Relaxed surfaces of CaMnO2 (R-3m)

Miller indices refer to the conventional cell with roughly a = 3.3 Å, c = 15.5 Å. A slab's termination, or an adsorbate's site, needn't be the most stable one. Unless it was free, the lattice is the bulk crystal's, which may come from another functional.

A (10-14) slab (12 Ca, 12 Mn and 24 O atoms), relaxed in r2SCAN:
48
Lattice="6.536 0 0 3.268 6.4805 0 0 0 26.6032" pbc="T T F"
Ca 3.264 0.003 7.48
Ca 6.532 0.003 7.48
O 4.9 4.763 7.549
O 8.168 4.763 7.549
O 1.638 1.686 7.621
O 4.906 1.686 7.621
Mn 3.3 3.206 7.68
Mn 6.568 3.206 7.68
O 3.263 0.034 9.84
O 6.531 0.034 9.84
Mn 1.596 1.564 9.83
Mn 4.864 1.564 9.83
O 3.266 3.151 9.83
O 6.534 3.151 9.83
Ca 4.906 4.848 9.847
Ca 8.174 4.848 9.847
O 1.635 1.484 12.107
O 4.903 1.484 12.107
Ca 3.265 3.173 12.147
Ca 6.533 3.173 12.147
O 4.904 4.861 12.199
O 8.172 4.861 12.199
Mn 3.297 6.419 12.16
Mn 6.565 6.419 12.16
Mn 4.873 4.759 14.443
Mn 8.141 4.759 14.443
O 3.266 6.317 14.404
O 6.534 6.317 14.404
Ca 1.637 1.525 14.457
Ca 4.905 1.525 14.457
O 3.267 3.214 14.496
O 6.535 3.214 14.496
O 1.636 1.547 16.773
O 4.904 1.547 16.773
Mn 3.306 3.134 16.773
Mn 6.574 3.134 16.773
O 4.907 4.664 16.763
O 8.175 4.664 16.763
Ca 3.264 6.33 16.756
Ca 6.532 6.33 16.756
Mn 1.602 1.492 18.923
Mn 4.87 1.492 18.923
O 3.264 3.012 18.982
O 6.532 3.012 18.982
Ca 4.906 4.695 19.123
Ca 8.174 4.695 19.123
O 3.271 6.415 19.054
O 6.539 6.415 19.054
